Relaxed surfaces of La3Zn22 (I41/amd)

Miller indices refer to the conventional cell with roughly a = 8.9 Å, c = 21.2 Å. A slab's termination, or an adsorbate's site, needn't be the most stable one. Unless it was free, the lattice is the bulk crystal's, which may come from another functional.

A (213) slab (18 La and 132 Zn atoms), relaxed in r2SCAN+rVV10 with the first 63 atoms held:
150
Lattice="12.2579 0 0 3.1769 19.4763 0 0 0 27.0392" pbc="T T F"
Zn 2.16 5.469 11.422
Zn 11.674 9.495 11.481
Zn 8.073 13.566 11.479
Zn 2.775 8.13 11.613
Zn 3.354 14.618 11.627
Zn 6.379 3.977 11.707
Zn 12.258 11.997 11.799
Zn 2.702 0.54 11.89
Zn 8.904 9.375 11.971
Zn 9.483 15.864 11.984
Zn 4.185 10.428 12.119
Zn 12.841 14.498 12.116
Zn 4.597 6.054 12.163
Zn 10.098 18.524 12.175
Zn 12.651 7.043 12.335
Zn 14.202 16.835 12.417
Zn 6.713 15.706 12.462
La 9.817 0.398 12.626
Zn 2.426 12.432 12.633
Zn 8.831 3.667 12.787
Zn 6.841 1.795 12.915
Zn 10.382 13.459 12.869
Zn 0.712 2.06 12.991
Zn 3.703 18.806 13.043
La 7.605 6.757 13.089
Zn 6.522 9.914 13.159
Zn 8.289 11.733 13.219
Zn 4.828 0.326 13.388
La 3.688 3.397 13.487
Zn 10.613 5.67 13.502
Zn 4.54 8.257 13.52
Zn 10.669 8.257 13.52
Zn 10.726 10.844 13.537
Zn 6.129 17.995 13.52
La 5.393 13.116 13.553
Zn 4.253 16.188 13.652
Zn 0.792 4.781 13.82
Zn 2.559 6.6 13.88
La 13.734 9.756 13.95
Zn 8.369 14.454 14.048
Zn 8.555 17.184 13.996
Zn 14.498 14.719 14.125
Zn 10.957 3.055 14.171
Zn 12.508 12.846 14.252
Zn 6.655 4.082 14.406
La 11.522 16.116 14.413
Zn 2.368 0.808 14.577
Zn 10.314 19.156 14.623
Zn 8.688 9.471 14.704
Zn 8.497 2.016 14.923
Zn 4.896 6.086 14.921
Zn 4.484 10.46 14.877
Zn 14.418 17.466 14.864
Zn 11.856 0.65 15.055
Zn 12.435 7.138 15.069
Zn 6.379 15.974 15.149
Zn 9.081 4.517 15.241
Zn 2.702 12.536 15.332
Zn 5.727 1.896 15.413
Zn 6.306 8.384 15.426
Zn 1.008 2.948 15.561
Zn 9.665 7.018 15.558
Zn 6.921 11.045 15.617
Zn 11.855 4.914 8.108
Zn 9.565 11.598 8.503
Zn 9.503 3.767 8.704
Zn 0.592 2.44 8.825
Zn 10.06 6.513 8.825
Zn 7.828 13.539 8.826
Zn 12.122 17.132 8.854
Zn 7.288 18.076 8.906
Zn 1.954 4.81 9.004
Zn 6.841 3.886 9.112
Zn 2.385 0.498 9.199
La 12.991 7.838 9.156
Zn 11.894 11.107 9.345
Zn 9.988 9.23 9.402
Zn 10.448 1.405 9.584
Zn 3.691 6.762 9.557
La 10.819 14.257 9.632
Zn 3.806 9.414 9.654
Zn 9.706 17.481 9.696
Zn 13.91 15.694 9.941
Zn 7.709 15.786 9.93
Zn 11.48 19.345 9.899
Zn 6.17 6.12 10.049
Zn 8.018 7.821 10.035
La 6.849 10.904 10.037
Zn 13.783 13.129 9.998
Zn 14.018 18.296 10.003
La 5.358 1.19 10.13
Zn 4.349 4.3 10.092
Zn 5.757 14.053 10.436
Zn 3.949 12.31 10.472
La 4.691 17.186 10.458
Zn 8.305 2.382 10.564
Zn 2.409 2.749 10.615
Zn 8.555 5.25 10.56
Zn 1.829 10.57 10.641
Zn 0.293 0.679 10.753
La 11.526 4.058 11.053
Zn 5.581 8.311 11.066
Zn 9.795 11.607 11.09
Zn 10.342 7.125 11.244
Zn 11.854 16.88 11.422
Zn 7.666 17.951 11.495
Zn 4.591 18.042 15.545
Zn 12.641 19.081 15.621
Zn 10.998 9.394 15.794
Zn 11.549 4.908 15.951
Zn 3.497 8.201 15.967
La 9.817 12.482 16.001
Zn 8.803 15.739 16.153
Zn 7.248 5.944 16.397
Zn 12.788 11.26 16.48
Zn 6.72 13.82 16.498
Zn 13.003 14.117 16.489
Zn 3.327 2.447 16.606
Zn 5.131 4.197 16.558
La 7.584 18.774 16.568
Zn 4.763 12.223 16.904
La 3.738 15.317 16.9
Zn 7.561 3.4 17.045
La 2.235 5.614 17.002
Zn 13.324 8.693 17
Zn 2.927 10.392 16.994
Zn 1.388 0.725 17.096
Zn 7.452 0.845 17.089
Zn 13.052 16.648 17.123
Zn 10.546 17.738 17.093
Zn 14.842 18.509 17.346
La 10.528 2.261 17.406
Zn 5.272 7.112 17.387
Zn 5.411 9.766 17.484
Zn 11.351 7.279 17.633
Zn 10.942 15.147 17.6
Zn 9.448 5.402 17.692
La 8.343 8.655 17.89
Zn 2.25 12.625 17.919
Zn 7.172 11.716 18.036
Zn 6.685 16.003 17.983
Zn 4.974 17.897 18.137
Zn 1.247 2.975 18.212
Zn 11.287 9.968 18.221
Zn 12.462 18.889 18.212
Zn 11.833 12.706 18.359
Zn 8.536 14.05 18.401
Zn 11.78 4.911 18.537
Zn 9.045 16.519 18.648
Zn 9.511 11.569 18.94

A (110) slab (12 La and 88 Zn atoms), relaxed in r2SCAN+rVV10:
100
Lattice="12.2579 0 0 -5.9041 10.7423 0 0 0 28.3964" pbc="T T F"
Zn 10.069 1.398 8.098
Zn -0.693 3.991 8.13
Zn 3.155 5.211 8.096
Zn 1.679 3.186 8.487
Zn 7.739 2.095 8.632
Zn 0.783 6.089 8.613
Zn 2.577 10.131 8.626
Zn 2.915 7.485 9.31
Zn 2.058 0.651 9.411
Zn 0.445 8.674 9.427
La 4.66 2.676 9.488
Zn 7.276 4.687 9.458
La -2.226 6.825 9.479
La 5.589 9.28 9.465
Zn -0.301 1.795 9.597
Zn 5.054 5.956 9.597
Zn 9.659 3.59 9.654
Zn -1.654 10.125 9.727
Zn 6.669 0.397 10.255
Zn 2.573 4.926 10.55
Zn 9.551 0.855 10.579
Zn -0.194 4.547 10.556
Zn 7.056 6.876 10.89
Zn -3.72 9.232 10.897
Zn 1.567 2.677 11.089
Zn 7.731 2.667 11.138
Zn 0.966 6.873 11.211
Zn 2.463 9.265 11.154
Zn 0.541 0.362 11.672
Zn 8.741 5.027 11.695
Zn 3.381 0.94 11.767
Zn 5.899 4.446 11.764
Zn -1.077 6.054 12.487
Zn 4.478 10.082 12.482
Zn 5.749 1.875 12.555
Zn 3.557 3.479 12.593
La 3.905 6.767 12.611
La -0.489 9.385 12.606
La -1.473 2.704 12.684
Zn -3.188 7.515 12.68
Zn 6.583 8.607 12.696
Zn 8.068 0.745 12.823
Zn 1.217 4.615 12.866
Zn 6.89 6.055 13.512
Zn -3.487 10.072 13.516
Zn 1.518 2 13.58
Zn 7.781 3.404 13.589
Zn 2.383 9.302 14.039
Zn 1.02 6.835 14.052
Zn -0.001 0.015 14.189
Zn -2.953 5.386 14.208
Zn 3.973 1.464 14.344
Zn 5.335 3.93 14.357
Zn -1.434 7.372 14.816
Zn 4.829 8.775 14.807
Zn 9.842 0.684 14.885
Zn -0.535 4.701 14.881
Zn -1.735 9.986 15.53
Zn 5.116 6.116 15.573
Zn -0.236 2.143 15.717
Zn 9.535 3.236 15.7
La -4.425 8.075 15.713
La 6.857 1.396 15.786
La 2.463 4.014 15.79
Zn 2.797 7.246 15.841
Zn 0.605 8.85 15.804
Zn 1.875 0.683 15.909
Zn 7.43 4.71 15.914
Zn 0.429 6.312 16.629
Zn 2.947 9.817 16.632
Zn -2.411 5.733 16.725
Zn 5.789 10.398 16.701
Zn 3.918 1.502 17.185
Zn 5.415 3.894 17.243
Zn -1.386 8.049 17.307
Zn 4.779 8.038 17.258
Zn 10.008 1.504 17.507
Zn -0.768 3.861 17.499
Zn 6.599 6.226 17.818
Zn -3.146 9.918 17.84
Zn -0.379 10.297 17.847
Zn 3.717 5.769 18.141
Zn 1.298 4.754 18.669
Zn 6.707 8.961 18.743
Zn 8.006 0.584 18.8
Zn -3.253 7.166 18.799
La 0.726 1.454 18.918
La 8.541 3.909 18.931
La 1.708 8.047 18.908
Zn 4.324 10.058 18.939
Zn 3.397 3.303 18.969
Zn -0.894 6.022 18.985
Zn 5.867 2.114 19.086
Zn 3.735 0.717 19.783
Zn 5.529 4.76 19.77
Zn 4.787 7.466 19.765
Zn -1.273 8.557 19.91
Zn 7.117 6.77 20.298
Zn -3.645 9.363 20.267
Zn 0.203 10.582 20.301

A (211) slab (18 La and 132 Zn atoms), relaxed in r2SCAN+rVV10 with the first 58 atoms held:
150
Lattice="12.2579 0 0 2.7272 17.2796 0 0 0 27.2961" pbc="T T F"
Zn 7.895 1.442 11.593
Zn 12.089 10.267 11.644
Zn 8.284 12.357 11.631
Zn 6.78 3.939 11.717
Zn 3.24 7.443 11.699
Zn 5.124 1.918 11.756
La 5.792 16.716 11.794
Zn 5.548 8.817 11.931
Zn 10.276 0.21 12.022
Zn 0.651 3.839 11.974
Zn 5.848 11.567 12.147
Zn 4.316 13.648 12.279
Zn 2.783 15.73 12.411
Zn 7.886 9.807 12.536
Zn 0.356 1.2 12.628
Zn 5.253 6.178 12.584
Zn 11.382 6.078 12.841
Zn 13.038 8.099 12.802
La 2.84 10.581 12.764
Zn 2.664 2.575 12.859
Zn 12.605 14.94 12.927
Zn 8.8 17.03 12.915
Zn 10.267 8.575 12.966
Zn 10.051 11.306 13.117
Zn 6.741 14.05 13.13
La 9.933 3.225 13.262
Zn 12.389 12.445 13.336
Zn 4.791 3.897 13.593
Zn 11.236 17.266 13.828
Zn 6.966 2.247 13.861
Zn 7.242 4.945 13.999
Zn 6.909 7.645 13.974
Zn 2.44 13.617 14.091
Zn 4.54 1.378 14.219
La 2.1 5.665 14.207
Zn 4.138 8.107 14.174
Zn 5.904 10.017 14.219
Zn 12.033 10.017 14.219
La 9.708 14.369 14.231
Zn 9.369 6.417 14.347
Zn 7.67 11.927 14.264
Zn 4.566 15.089 14.439
Zn 4.899 12.39 14.464
Zn 2.115 0.508 14.577
Zn 0.572 2.768 14.61
Zn 7.017 16.138 14.845
Zn 11.677 7.589 15.102
La 14.133 16.81 15.176
Zn 5.067 5.984 15.308
Zn 1.757 8.729 15.321
Zn 3.008 3.005 15.523
Zn 11.461 5.095 15.511
Zn 13.799 11.459 15.472
Zn 6.417 0.18 15.579
Zn 11.028 11.936 15.636
Zn 12.684 13.956 15.597
La 8.969 9.454 15.674
Zn 8.725 1.555 15.81
La 12.229 6.679 7.922
Zn 1.903 9.212 8.015
Zn 12.282 14.952 8.039
Zn 14.63 16.093 8.116
Zn 12.278 1.499 8.273
Zn 10.762 3.594 8.282
Zn 9.589 11.082 8.401
Zn 9.323 5.638 8.528
Zn 7.397 7.372 8.468
Zn 9.613 8.456 8.644
Zn 4.781 17.045 8.741
La 9.166 0.616 8.826
Zn 14.243 13.551 8.837
Zn 9.846 15.346 8.805
Zn 2.929 7.09 8.949
Zn 11.755 9.824 8.928
Zn 8.331 13.259 9.01
Zn 7.078 15.701 9.123
Zn 6.781 4.971 9.246
Zn 0.822 4.027 9.27
Zn 4.105 1.212 9.361
La 6.757 10.41 9.389
Zn 6.369 2.508 9.502
Zn 13.842 11.207 9.715
Zn 5.29 7.272 9.831
Zn 3.987 14.799 9.802
Zn 3.806 9.514 9.893
Zn 8.812 3.525 10.095
Zn 4.006 12.152 10.067
Zn 6.183 0.014 10.174
Zn 1.774 1.946 10.328
La 3.783 4.394 10.351
Zn 13.623 8.663 10.448
La 11.201 12.973 10.373
Zn 6.203 13.564 10.369
Zn 13.211 15.449 10.437
Zn 2.784 17.249 10.39
Zn 11.205 2.324 10.576
Zn 10.936 5.047 10.58
Zn 11.219 7.725 10.666
Zn 9.645 9.95 10.793
Zn 1.129 6.13 10.915
Zn 8.507 14.872 11.25
La 8.255 6.8 11.323
Zn 10.821 16.042 11.417
Zn 14.16 13.271 11.468
Zn 3.943 10.251 15.91
Zn 6.555 13.87 15.898
Zn 8.979 4.281 15.971
Zn 7.506 6.42 16.154
Zn 5.945 8.473 16.328
Zn 11.203 16.169 16.325
Zn 11.038 2.491 16.444
Zn 3.965 0.847 16.611
La 6.035 3.314 16.65
Zn 6.25 11.241 16.587
Zn 8.593 12.548 16.614
Zn 5.025 16.144 16.622
Zn 3.519 7.677 16.747
Zn 12.044 9.776 16.863
Zn 0.944 3.995 17.01
Zn 1.046 1.334 17.078
Zn 3.226 5.149 17.113
Zn 9.932 6.759 17.084
La 3.561 13.221 17.152
Zn 10.75 13.839 17.59
Zn 2.167 10.134 17.7
Zn 12.838 12.29 17.789
Zn 10.149 0.455 17.939
Zn 13.214 14.989 17.868
Zn 10.802 4.549 17.999
La 8.063 15.708 18.036
La 12.932 7.06 18.064
Zn 10.482 11.305 18.123
Zn 2.854 2.769 18.204
Zn 9 2.778 18.179
Zn 5.849 6.347 18.173
Zn 3.015 16.368 18.213
Zn 7.353 0.909 18.289
Zn 7.707 8.002 18.33
Zn 8.185 5.221 18.354
Zn 10.123 8.876 18.435
Zn 7.981 10.553 18.582
Zn 6.443 12.803 18.628
Zn 2.715 0.263 18.865
Zn 11.111 16.022 18.922
Zn 4.976 1.558 19.013
La 4.985 9.61 19.031
Zn 5.164 15.022 19.066
Zn 4.64 4.308 19.169
Zn 3.598 6.729 19.162
Zn 8.889 12.882 19.203

A (114) slab (18 La and 132 Zn atoms), relaxed in r2SCAN+rVV10 with the first 54 atoms held:
150
Lattice="12.4807 0 0 6.2403 16.3426 0 0 0 27.4101" pbc="T T F"
Zn 13.129 11.556 11.466
Zn 11.852 15.723 11.533
La 17.161 14.77 11.849
La 1.56 2.557 11.9
La 10.921 6.686 11.952
Zn 5.612 5.733 12.268
Zn 6.888 9.901 12.334
Zn 14.953 10.163 12.644
Zn 9.989 14.3 12.736
Zn 9.223 1.441 12.783
Zn 10.987 3.53 12.834
Zn 14.108 7.587 12.8
Zn 7.66 15.702 12.847
Zn 6.378 1.501 12.854
Zn 3.12 5.451 12.907
Zn 10.78 11.645 12.881
Zn 12.481 13.622 12.907
Zn 14.181 15.6 12.933
Zn 4.613 3.316 13.015
Zn 7.734 7.372 12.981
Zn 12.343 9.402 12.961
Zn 9.498 9.461 13.032
Zn 4.821 11.543 12.968
Zn 14.972 12.945 13.079
Zn 3.768 0.74 13.171
Zn 11.833 1.001 13.481
Zn 13.109 5.169 13.547
La 7.8 4.216 13.863
La 4.68 8.345 13.915
La 7.8 12.475 13.966
Zn 13.109 11.522 14.282
Zn 11.833 15.689 14.349
Zn 2.492 3.746 14.75
Zn 16.249 15.951 14.658
Zn 9.498 7.229 14.797
Zn 7.734 9.318 14.848
Zn 17.094 13.375 14.814
Zn 1.7 1.091 14.896
Zn 12.481 3.068 14.922
Zn 10.78 5.046 14.948
Zn 4.821 5.148 14.862
Zn 12.343 7.289 14.868
Zn 15.601 11.24 14.922
Zn 7.66 0.989 14.982
Zn 14.108 9.104 15.029
Zn 10.987 13.161 14.995
Zn 6.378 15.19 14.975
Zn 9.223 15.25 15.046
Zn 9.989 2.391 15.093
Zn 14.953 6.528 15.185
Zn 6.888 6.79 15.495
Zn 5.612 10.957 15.561
La 10.921 10.005 15.877
La 14.041 14.134 15.929
La 4.826 3.208 7.989
La 7.799 7.369 7.964
La 4.565 11.406 8.019
Zn 11.784 10.547 8.388
Zn 13.131 14.673 8.439
Zn 10.116 2.734 8.693
Zn 9.278 10.26 8.718
Zn 8.521 14.911 8.66
Zn 12.594 2.066 8.843
Zn 7.838 4.163 8.799
Zn 3.046 6.137 8.775
Zn 4.68 8.212 8.789
Zn 7.739 12.357 8.789
Zn 11.04 16.277 8.831
Zn 10.786 0.111 8.913
Zn 2.557 1.282 8.882
Zn 1.849 3.921 8.932
Zn 10.805 8.133 8.907
Zn 13.867 12.172 8.85
Zn 5.909 14.103 8.946
Zn 15.701 14.225 8.941
Zn 10.013 5.486 9.03
Zn 12.539 6.279 8.977
Zn 5.656 5.783 9.416
Zn 6.818 9.914 9.409
La 14.055 9.008 9.807
La 7.807 0.915 9.927
La 10.874 13.141 9.887
Zn 6.858 16.27 10.134
Zn 11.861 4.11 10.216
Zn 3.834 4.364 10.656
Zn 8.735 8.545 10.672
Zn 15.669 11.988 10.713
Zn 4.643 1.775 10.757
Zn 6.059 12.016 10.831
Zn 6.43 3.604 10.912
Zn 7.963 5.872 10.882
Zn 6.245 7.846 10.893
Zn 4.505 9.809 10.904
Zn 11.023 9.908 10.872
Zn 13.988 14.074 10.875
Zn 9.341 16.028 10.901
Zn 11.055 1.597 11.024
Zn 9.258 3.667 11.035
Zn 13.917 5.705 10.988
Zn 3.724 7.178 11.088
Zn 8.71 11.297 11.126
Zn 7.815 13.857 11.076
La 4.679 1.902 15.982
Zn 11.867 0.981 16.333
Zn 13.094 5.153 16.365
Zn 8.719 5.399 16.637
Zn 7.848 2.841 16.725
Zn 3.683 9.509 16.67
Zn 13.891 10.974 16.808
Zn 6.431 13.119 16.849
Zn 9.253 13.075 16.754
Zn 11.052 15.102 16.822
Zn 9.345 0.669 16.92
Zn 1.495 2.63 16.936
Zn 11 6.771 16.944
Zn 4.523 6.885 16.942
Zn 6.257 8.857 16.899
Zn 7.946 10.828 16.948
Zn 6.031 4.664 17.054
Zn 3.238 4.703 17.218
Zn 17.147 14.906 17.153
Zn 16.313 12.413 17.324
Zn 8.741 8.333 17.447
Zn 11.815 12.582 17.609
Zn 6.88 0.374 17.681
La 7.818 15.794 17.947
La 10.869 3.57 17.976
La 14.052 7.68 18.052
Zn 6.796 6.788 18.373
Zn 5.721 11.06 18.418
Zn 9.976 11.044 18.676
Zn 3.215 2.432 18.803
Zn 5.955 2.586 18.755
Zn 15.117 15.277 18.821
Zn 4.585 0.246 18.929
Zn 13.773 4.498 18.884
Zn 10.935 8.536 18.867
Zn 4.701 8.659 18.886
Zn 12.622 10.46 18.917
Zn 7.902 12.577 18.905
Zn 14.234 12.705 18.877
Zn 11.002 0.523 18.954
Zn 7.822 4.331 18.97
Zn 9.294 6.382 19.021
Zn 15.456 10.526 18.984
Zn 12.605 14.622 19.008
Zn 10.14 13.959 19.143
Zn 8.519 1.764 19.169
Zn 13.117 2.018 19.393
Zn 11.784 6.135 19.476

A (105) slab (18 La and 132 Zn atoms), relaxed in r2SCAN+rVV10 with the first 54 atoms held:
150
Lattice="8.8252 0 0 -4.4126 24.4558 0 0 0 26.8939" pbc="T T F"
Zn 2.206 7.476 11.459
La 2.206 18.799 11.627
Zn 0.052 21.452 11.721
Zn 4.361 21.452 11.721
Zn -2.206 12.575 11.83
Zn -0.889 18.902 11.843
Zn 5.301 18.902 11.843
Zn 2.206 11.857 12
La -2.206 23.889 12.042
Zn 0.916 23.976 12.225
Zn 3.496 23.976 12.225
Zn 0.146 2.049 12.278
Zn 4.266 2.049 12.278
La 6.619 4.522 12.457
Zn -2.206 16.78 12.518
La 2.206 4.581 12.579
Zn -0.146 7.054 12.758
Zn 4.559 7.054 12.758
Zn 0.916 9.583 12.811
Zn 3.496 9.583 12.811
La 6.619 9.67 12.994
Zn 2.206 21.702 13.037
Zn -0.889 14.657 13.194
Zn 5.301 14.657 13.194
Zn -2.206 20.984 13.207
Zn 0.052 12.107 13.315
Zn 4.361 12.107 13.315
La 2.206 14.76 13.409
Zn 6.619 1.627 13.577
Zn 0.052 17.207 13.751
Zn 4.361 17.207 13.751
Zn 0.195 19.928 13.988
Zn 4.218 19.928 13.988
Zn 2.206 1.892 14.13
Zn 2.206 7.524 14.072
Zn -0.146 22.43 14.226
Zn 4.559 22.43 14.226
Zn -2.206 18.657 14.32
Zn 0 0.571 14.422
Zn 4.413 0.571 14.422
Zn -2.206 12.799 14.422
Zn 6.619 6.941 14.524
Zn -0.146 3.167 14.617
Zn 4.559 3.167 14.617
Zn 2.206 23.706 14.714
Zn 2.206 18.073 14.772
Zn 0.195 5.67 14.856
Zn 4.218 5.67 14.856
Zn 0.052 8.391 15.093
Zn 4.361 8.391 15.093
Zn -2.206 23.97 15.267
La 2.206 10.837 15.435
Zn 0.052 13.49 15.528
Zn 4.361 13.49 15.528
La 6.618 2.374 7.901
Zn -0.007 4.902 8.048
Zn 4.418 4.902 8.049
Zn 0.943 2.484 8.084
Zn 3.467 2.484 8.086
Zn -2.206 20.761 8.187
La 2.207 7.484 8.253
Zn -0.908 7.429 8.439
Zn 5.323 7.428 8.439
Zn 0.111 9.985 8.471
Zn 4.304 9.986 8.468
Zn 2.207 19.492 8.645
Zn 2.205 0.314 8.664
La -2.204 12.533 8.676
La 2.207 12.525 8.742
Zn -0.155 15.057 8.991
Zn 4.568 15.056 8.99
Zn 0.898 17.341 9.046
Zn 3.515 17.341 9.045
Zn 6.619 5.177 9.235
La -2.206 17.619 9.167
Zn 2.206 4.539 9.317
Zn -3.536 22.684 9.317
Zn -0.874 22.685 9.316
Zn -0.025 20.145 9.379
Zn 4.439 20.144 9.38
Zn 6.619 9.527 9.572
La 2.207 22.64 9.631
Zn -0.082 0.644 9.809
Zn 4.496 0.643 9.807
Zn -0.219 3.4 10.244
Zn 4.632 3.399 10.244
Zn 2.207 15.355 10.241
Zn 2.207 9.872 10.288
Zn 2.206 2.173 10.548
Zn 0.192 5.944 10.463
Zn 4.221 5.944 10.463
Zn -0.006 8.551 10.658
Zn 4.42 8.551 10.659
Zn -2.206 14.915 10.684
Zn -2.206 20.798 10.717
Zn -0.18 11.131 10.78
Zn 4.592 11.131 10.779
Zn 6.619 1.514 10.923
Zn 6.619 7.205 10.874
Zn 0.204 13.6 11.04
Zn 4.209 13.601 11.041
Zn 0.039 16.338 11.343
Zn 4.373 16.337 11.343
Zn 6.618 4.566 15.518
Zn -0.874 10.955 15.566
Zn 5.288 10.955 15.568
Zn 2.205 3.934 15.832
La -2.206 15.903 15.801
Zn 0.929 15.991 15.998
Zn 3.484 15.991 15.998
Zn -0.138 18.436 16.051
Zn 4.551 18.436 16.05
Zn 6.619 8.833 16.296
La 2.207 21.011 16.361
La -2.206 21.005 16.459
Zn 0.128 23.526 16.451
Zn 4.283 23.528 16.451
Zn 0.934 1.712 16.75
Zn 3.478 1.713 16.752
La 6.619 1.696 16.826
Zn 0.027 4.217 17.108
Zn 4.381 4.219 17.108
Zn -0.876 6.787 17.126
Zn 5.287 6.788 17.126
La 2.207 6.874 17.225
Zn 0.02 9.287 17.549
Zn 4.393 9.286 17.552
Zn -2.206 13.145 17.609
Zn 0.057 11.853 17.825
Zn 4.355 11.853 17.826
Zn 2.207 18.135 17.776
Zn -2.206 23.886 17.896
Zn 6.618 4.855 18.046
Zn -0.006 14.412 17.981
Zn 4.419 14.412 17.981
Zn 6.619 10.662 18.058
Zn 2.207 13.1 18.138
Zn -0.032 16.957 18.29
Zn 4.447 16.957 18.288
Zn -2.205 18.276 18.307
Zn 2.207 10.296 18.364
Zn 2.207 15.64 18.4
Zn 0.045 19.526 18.352
Zn 4.369 19.528 18.351
Zn 0.044 22.049 18.514
Zn 4.375 22.052 18.515
Zn 2.208 23.449 18.588
Zn -0.025 0.275 18.717
Zn 4.439 0.274 18.717
Zn -2.206 15.619 18.776

A (100) slab (18 La and 132 Zn atoms), relaxed in r2SCAN+rVV10 with the first 54 atoms held:
150
Lattice="8.8252 0 0 0 21.101 0 0 0 28.9055" pbc="T T F"
Zn 2.206 7.71 12.233
Zn 6.619 13.391 12.233
Zn 6.619 0.306 12.26
Zn 2.206 20.795 12.26
Zn 4.465 3.979 13.003
Zn 8.773 3.979 13.003
Zn 6.619 7.867 12.954
Zn 2.206 13.234 12.954
Zn 0.052 17.122 13.003
Zn 4.361 17.122 13.003
Zn 2.206 5.275 13.149
Zn 0.146 9.254 13.097
Zn 4.266 9.254 13.097
Zn 4.559 11.847 13.097
Zn 8.679 11.847 13.097
Zn 6.619 15.826 13.149
Zn 0.146 1.297 13.201
Zn 4.266 1.297 13.201
Zn 4.559 19.805 13.201
Zn 8.679 19.805 13.201
Zn 6.619 2.684 13.344
Zn 4.465 6.572 13.296
Zn 8.773 6.572 13.296
Zn 0.052 14.529 13.296
Zn 4.361 14.529 13.296
Zn 2.206 18.417 13.344
Zn 6.619 10.244 14.038
Zn 2.206 10.857 14.038
Zn 2.206 2.84 14.065
Zn 6.619 18.261 14.065
La 6.619 0.068 15.355
Zn 4.608 2.591 15.355
Zn 8.63 2.591 15.355
Zn 0.889 4.969 15.355
Zn 3.524 4.969 15.355
La 6.619 5.208 15.355
La 2.206 7.913 15.355
Zn 5.329 8.116 15.355
Zn 7.909 8.116 15.355
Zn 0 10.551 15.355
Zn 4.413 10.551 15.355
Zn 0.916 12.985 15.355
Zn 3.496 12.985 15.355
La 6.619 13.188 15.355
La 2.206 15.893 15.355
Zn 5.301 16.132 15.355
Zn 7.936 16.132 15.355
Zn 0.195 18.51 15.355
Zn 4.218 18.51 15.355
La 2.206 21.034 15.355
Zn 2.206 2.84 16.645
Zn 6.619 18.261 16.645
Zn 6.619 10.244 16.673
Zn 2.206 10.857 16.673
Zn 2.206 2.666 8.068
Zn 6.619 18.435 8.068
Zn 2.206 5.236 8.631
Zn 6.619 15.865 8.631
Zn 0.034 1.355 8.667
Zn 4.379 1.355 8.667
Zn 6.619 2.672 8.721
Zn 4.455 6.544 8.733
Zn 8.783 6.544 8.733
Zn 0.043 14.557 8.733
Zn 4.37 14.557 8.733
Zn 2.206 18.429 8.721
Zn 4.446 19.746 8.667
Zn 8.792 19.746 8.667
Zn 4.426 3.942 8.894
Zn 8.812 3.942 8.894
Zn 0.068 9.263 8.866
Zn 4.345 9.263 8.866
Zn 4.481 11.838 8.866
Zn 8.757 11.838 8.866
Zn 0.013 17.159 8.894
Zn 4.399 17.159 8.894
Zn 6.619 0.066 8.953
Zn 6.619 7.913 8.996
Zn 2.206 13.188 8.996
Zn 2.206 21.035 8.953
Zn 2.206 7.763 9.29
Zn 6.619 13.338 9.29
Zn 0 0 10.875
Zn 4.413 0 10.875
La 6.619 5.305 10.908
Zn 0.914 5.533 10.95
Zn 3.498 5.533 10.95
La 6.619 10.513 10.876
La 2.206 10.588 10.876
Zn 5.327 15.568 10.95
Zn 7.911 15.568 10.95
La 2.206 15.797 10.908
Zn 5.325 2.41 11.02
Zn 7.913 2.41 11.02
La 2.206 2.597 11.017
Zn 4.596 7.905 11.007
Zn 8.641 7.905 11.007
Zn 0.184 13.196 11.007
Zn 4.229 13.196 11.007
La 6.619 18.504 11.017
Zn 0.912 18.691 11.02
Zn 3.501 18.691 11.02
Zn 6.619 2.656 17.312
Zn 4.482 6.554 17.341
Zn 8.756 6.554 17.341
Zn 0.069 14.547 17.341
Zn 4.343 14.547 17.341
Zn 2.206 18.445 17.312
Zn 2.206 5.289 17.533
Zn 6.619 15.812 17.533
Zn 0.165 1.284 17.561
Zn 4.247 1.284 17.561
Zn 0.165 9.273 17.639
Zn 4.248 9.273 17.639
Zn 4.577 11.828 17.639
Zn 8.661 11.828 17.639
Zn 4.578 19.817 17.561
Zn 8.66 19.817 17.561
Zn 4.465 3.981 17.716
Zn 8.773 3.981 17.716
Zn 0.053 17.12 17.716
Zn 4.36 17.12 17.716
Zn 6.619 7.873 17.772
Zn 2.206 13.228 17.772
Zn 6.619 0.19 18.377
Zn 2.206 20.911 18.377
Zn 2.206 7.717 18.537
Zn 6.619 13.384 18.537
Zn 5.305 2.502 19.685
Zn 7.932 2.502 19.685
La 6.619 5.383 19.739
Zn 4.599 7.899 19.699
Zn 8.639 7.899 19.699
Zn 0.187 13.202 19.699
Zn 4.226 13.202 19.699
La 2.206 15.718 19.739
Zn 0.893 18.599 19.685
Zn 3.52 18.599 19.685
La 2.206 2.631 19.836
Zn 0.927 5.603 19.796
Zn 3.485 5.603 19.796
La 6.619 10.493 19.751
La 2.206 10.608 19.751
Zn 5.34 15.498 19.796
Zn 7.898 15.498 19.796
La 6.619 18.47 19.836
Zn 0 0 19.988
Zn 4.413 0 19.988
Zn 6.619 0.71 20.902
Zn 2.206 20.391 20.902
